Relaxed structures: Fm-3m Th(100) on Pmc21 InGaN2(100) [wurtzite (11-20)]

5 cells of Th(100) on 2 of InGaN2(100), with [031] along [01-1]; the film is strained by +4.2% and −2.9% in the plane and −0.5% along its normal. The learned potential PET-MAD placed the film on the substrate, for up to three pairs of terminations. DFT then relaxed up to 6 Å on each side of the interface, with the rest of the substrate held and the rest of the film rigid, and the same atoms of each slab alone.

The interface (Ga28In28N56Th25), relaxed in r2SCAN+rVV10:
137
Lattice="5.4497 5.8485 0 -5.4497 5.8485 0 0 0 48" pbc="T T F"
N -0.834 3.784 7.046
N -0.834 9.632 7.046
N 1.891 2.066 7.05
N 1.891 7.915 7.05
Ga 0.09 2.215 7.373
Ga -2.634 3.635 7.372
Ga 2.816 3.635 7.372
Ga 0.09 8.063 7.373
In -0.02 4.876 8.683
In -2.745 6.823 8.685
In 2.705 6.823 8.685
In -0.02 10.724 8.683
N -0.578 1.088 8.79
N -3.301 4.763 8.79
N 2.149 4.763 8.79
N -0.578 6.936 8.79
N -0.767 3.783 10.41
N -3.494 7.915 10.412
N 1.956 7.915 10.412
N -0.767 9.631 10.41
Ga 0.01 2.002 10.463
Ga -2.714 3.847 10.462
Ga 2.736 3.847 10.462
Ga 0.01 7.85 10.463
N -0.553 1.078 12.098
N -3.278 4.771 12.098
In 0.001 4.837 12.098
N 2.172 4.771 12.098
In -2.724 6.86 12.098
N -0.553 6.926 12.098
In 2.726 6.86 12.098
In 0.001 10.685 12.098
Ga 0.007 1.987 13.768
N -0.774 3.763 13.768
Ga -2.717 3.862 13.768
Ga 2.732 3.862 13.768
Ga 0.007 7.835 13.768
N -3.499 7.934 13.768
N 1.951 7.934 13.768
N -0.774 9.612 13.768
N -0.553 1.078 15.439
N -3.278 4.771 15.439
In 0.001 4.837 15.439
N 2.172 4.771 15.439
In -2.724 6.86 15.439
N -0.553 6.926 15.439
In 2.726 6.86 15.439
In 0.001 10.685 15.439
Ga 0.007 1.987 17.109
N -0.774 3.763 17.109
Ga -2.717 3.862 17.109
Ga 2.732 3.862 17.109
Ga 0.007 7.835 17.109
N -3.499 7.934 17.109
N 1.951 7.934 17.109
N -0.774 9.612 17.109
N -0.553 1.078 18.78
N -3.278 4.771 18.78
In 0.001 4.837 18.78
N 2.172 4.771 18.78
In -2.724 6.86 18.78
N -0.553 6.926 18.78
In 2.726 6.86 18.78
In 0.001 10.685 18.78
Ga 0.007 1.987 20.451
N -0.774 3.763 20.451
Ga -2.717 3.862 20.451
Ga 2.732 3.862 20.451
Ga 0.007 7.835 20.451
N -3.499 7.934 20.451
N 1.951 7.934 20.451
N -0.774 9.612 20.451
N -0.553 1.078 22.121
N -3.278 4.771 22.121
In 0.001 4.837 22.121
N 2.172 4.771 22.121
In -2.724 6.86 22.121
N -0.553 6.926 22.121
In 2.726 6.86 22.121
In 0.001 10.685 22.121
Ga 0.007 1.987 23.792
N -0.774 3.763 23.792
Ga -2.717 3.862 23.792
Ga 2.732 3.862 23.792
Ga 0.007 7.835 23.792
N -3.499 7.934 23.792
N 1.951 7.934 23.792
N -0.774 9.612 23.792
N -0.564 1.078 25.442
N -3.283 4.776 25.438
N 2.151 4.779 25.429
N -0.569 6.913 25.425
In -0.017 4.83 25.492
In -2.736 6.861 25.482
In 2.718 6.86 25.476
In 0.001 10.693 25.465
Ga -0.026 1.977 27.101
N 1.922 2.091 27.146
Ga -2.741 3.881 27.096
Ga 2.698 3.874 27.07
Ga -0.017 7.817 27.064
N 1.928 7.948 27.131
N -0.803 9.595 27.103
N -0.794 3.763 27.177
N -0.612 1.047 28.733
N -3.332 4.83 28.713
N 2.192 4.773 28.727
N -0.552 6.904 28.703
In -0.176 10.513 28.909
In -0.143 4.641 29.026
In 2.539 7.027 28.963
In -2.863 7.063 28.984
Th 2.583 4.157 30.807
Th -0.152 7.423 30.791
Th -0.388 1.432 30.879
Th -3.148 4.439 30.858
Th -0.23 4.433 32.356
Th 1.974 5.995 33.938
Th -0.396 10.21 33.915
Th -1.606 6.894 33.989
Th 0.664 1.935 34.129
Th -2.66 3.351 34.118
Th 2.837 3.334 36.54
Th -0.433 4.504 36.54
Th -3.703 5.673 36.54
Th 3.927 6.843 36.54
Th 0.657 8.013 36.54
Th 0.654 2.17 38.841
Th -2.616 3.339 38.841
Th 1.744 5.679 38.841
Th -1.526 6.848 38.841
Th -0.436 10.358 38.841
Th 2.832 3.344 41.133
Th -0.437 4.514 41.133
Th -3.707 5.683 41.133
Th 3.922 6.853 41.133
Th 0.652 8.023 41.133

The strained slab of Fm-3m Th(100) alone (Th25), relaxed in r2SCAN+rVV10:
25
Lattice="5.4497 5.8485 0 -5.4497 5.8485 0 0 0 22.4" pbc="T T F"
Th 2.868 3.336 6.267
Th -0.401 4.507 6.267
Th -3.672 5.677 6.267
Th 3.958 6.846 6.267
Th 0.688 8.015 6.267
Th 0.689 2.167 8.669
Th -2.581 3.336 8.668
Th 1.779 5.676 8.668
Th -1.491 6.845 8.669
Th -0.401 10.354 8.669
Th 2.87 3.333 11.223
Th -0.4 4.503 11.223
Th -3.67 5.673 11.223
Th 3.96 6.843 11.223
Th 0.69 8.012 11.223
Th 0.687 2.169 13.523
Th -2.583 3.339 13.523
Th 1.777 5.678 13.523
Th -1.493 6.848 13.523
Th -0.403 10.357 13.523
Th 2.865 3.343 15.815
Th -0.405 4.513 15.815
Th -3.674 5.683 15.815
Th 3.955 6.853 15.815
Th 0.685 8.022 15.815

The interface (Ga28In28N56Th25), relaxed in r2SCAN+rVV10:
137
Lattice="5.4497 5.8485 0 -5.4497 5.8485 0 0 0 48" pbc="T T F"
N -0.559 1.085 7.267
N -3.285 4.765 7.268
N 2.165 4.765 7.268
N -0.559 6.934 7.267
In 0.112 4.96 7.373
In -2.61 6.738 7.376
In 2.839 6.738 7.376
In 0.112 10.808 7.373
Ga 0.002 1.978 8.885
N 1.946 2.096 8.877
N -0.779 3.754 8.875
Ga -2.723 3.872 8.884
Ga 2.727 3.872 8.884
Ga 0.002 7.827 8.885
N 1.946 7.945 8.877
N -0.779 9.603 8.875
N -0.546 1.08 10.584
N -3.271 4.769 10.584
In 0.004 4.834 10.584
N 2.178 4.769 10.584
In -2.72 6.862 10.584
N -0.546 6.928 10.584
In 2.729 6.862 10.584
In 0.004 10.683 10.584
Ga 0.007 1.987 12.244
N -0.774 3.763 12.244
Ga -2.717 3.862 12.244
Ga 2.732 3.862 12.244
Ga 0.007 7.835 12.244
N -3.499 7.934 12.244
N 1.951 7.934 12.244
N -0.774 9.612 12.244
N -0.553 1.078 13.915
N -3.278 4.771 13.915
In 0.001 4.837 13.915
N 2.172 4.771 13.915
In -2.724 6.86 13.915
N -0.553 6.926 13.915
In 2.726 6.86 13.915
In 0.001 10.685 13.915
Ga 0.007 1.987 15.585
N -0.774 3.763 15.585
Ga -2.717 3.862 15.585
Ga 2.732 3.862 15.585
Ga 0.007 7.835 15.585
N -3.499 7.934 15.585
N 1.951 7.934 15.585
N -0.774 9.612 15.585
N -0.553 1.078 17.256
N -3.278 4.771 17.256
In 0.001 4.837 17.256
N 2.172 4.771 17.256
In -2.724 6.86 17.256
N -0.553 6.926 17.256
In 2.726 6.86 17.256
In 0.001 10.685 17.256
Ga 0.007 1.987 18.927
N -0.774 3.763 18.927
Ga -2.717 3.862 18.927
Ga 2.732 3.862 18.927
Ga 0.007 7.835 18.927
N -3.499 7.934 18.927
N 1.951 7.934 18.927
N -0.774 9.612 18.927
N -0.553 1.078 20.597
N -3.278 4.771 20.597
In 0.001 4.837 20.597
N 2.172 4.771 20.597
In -2.724 6.86 20.597
N -0.553 6.926 20.597
In 2.726 6.86 20.597
In 0.001 10.685 20.597
Ga 0.007 1.987 22.268
N -0.774 3.763 22.268
Ga -2.717 3.862 22.268
Ga 2.732 3.862 22.268
Ga 0.007 7.835 22.268
N -3.499 7.934 22.268
N 1.951 7.934 22.268
N -0.774 9.612 22.268
N -0.553 1.078 23.938
N -3.278 4.771 23.938
In 0.001 4.837 23.938
N 2.172 4.771 23.938
In -2.724 6.86 23.938
N -0.553 6.926 23.938
In 2.726 6.86 23.938
In 0.001 10.685 23.938
Ga -0.019 1.987 25.574
N 1.919 2.144 25.559
Ga -2.733 3.817 25.594
N -0.787 3.757 25.606
Ga 2.774 3.893 25.583
Ga 0.003 7.849 25.607
N 1.961 7.88 25.685
N -0.738 9.638 25.663
In -2.889 6.738 27.108
N -0.709 6.89 27.134
N -0.489 1.038 27.229
In 0.049 4.894 27.206
N 2.211 4.87 27.18
N -3.291 4.658 27.264
In 2.759 6.972 27.485
In -0.022 10.585 27.476
Ga 0.145 1.962 28.853
Ga 2.599 4.001 28.866
N -3.258 7.862 28.944
N -0.497 3.834 28.977
Ga -2.468 4.11 29.023
Ga -0.96 7.448 28.991
N -0.839 9.486 29.193
N 2.437 8.012 29.398
Th 0.801 8.935 30.785
Th -0.017 4.986 30.902
Th -3.411 6.641 30.958
Th 3.807 7.159 31.145
Th 3.196 3.986 31.711
Th 0.856 2.85 33.746
Th -2.348 4.009 33.748
Th 1.943 6.433 33.751
Th -1.271 7.46 33.785
Th -0.069 11.126 33.807
Th -1.276 1.694 36.272
Th 3.084 4.033 36.272
Th -0.186 5.203 36.272
Th -3.455 6.373 36.272
Th 0.904 8.712 36.272
Th 0.901 2.869 38.572
Th -2.369 4.039 38.572
Th 1.991 6.378 38.572
Th -1.279 7.548 38.572
Th -0.189 11.057 38.572
Th -1.28 1.704 40.864
Th 3.08 4.043 40.864
Th -0.19 5.213 40.864
Th -3.46 6.383 40.864
Th 0.9 8.722 40.864
